Relaxed crystal structures

Y5Fe2Te2 (Cmcm), relaxed in r2SCAN:
{"group": "Cmcm", "cell": {"a": 4.014, "b": 15.198, "c": 15.179}, "sites": [["Y", "4c", 0, 0.1067, 0.25], ["Y", "8f", 0, 0.2442, 0.6265], ["Y", "8f", 0, 0.4647, 0.1204], ["Fe", "4c", 0, 0.3257, 0.25], ["Fe", "4c", 0, 0.9058, 0.25], ["Te", "8f", 0, 0.1181, 0.0387]]}

YFe (Cmcm), relaxed in r2SCAN:
{"group": "Cmcm", "cell": {"a": 3.883, "b": 11.034, "c": 4.119}, "sites": [["Y", "4c", 0, 0.1462, 0.25], ["Fe", "4c", 0, 0.4419, 0.25]]}
